Relaxed structures: Hf2Co6C

In Hf2Co6C, the spins of the Co atoms were started parallel, alternating in sign from one plane of Co to the next, or absent. Indices refer to the conventional cell of the ordered crystal (Fm-3m). The atoms, the lattice and the sizes of the moments relaxed in each state.

Hf2Co6C (Fm-3m), spins ferromagnetic, relaxed in PBEsol (VASP):
{"group": "Fm-3m", "cell": {"a": 7.397}, "sites": [["C", "4a", 0, 0, 0], ["Co", "24e", 0, 0, 0.255], ["Hf", "8c", 0.25, 0.25, 0.25]]}

Hf2Co6C (Fm-3m), spins alternating (111) planes, relaxed in PBEsol (VASP):
{"group": "Fm-3m", "cell": {"a": 7.391}, "sites": [["C", "4a", 0, 0, 0], ["Co", "24e", 0, 0, 0.2552], ["Hf", "8c", 0.25, 0.25, 0.25]]}

Hf2Co6C (Fm-3m), no spin, relaxed in PBEsol (VASP):
{"group": "Fm-3m", "cell": {"a": 7.391}, "sites": [["C", "4a", 0, 0, 0], ["Co", "24e", 0, 0, 0.2552], ["Hf", "8c", 0.25, 0.25, 0.25]]}
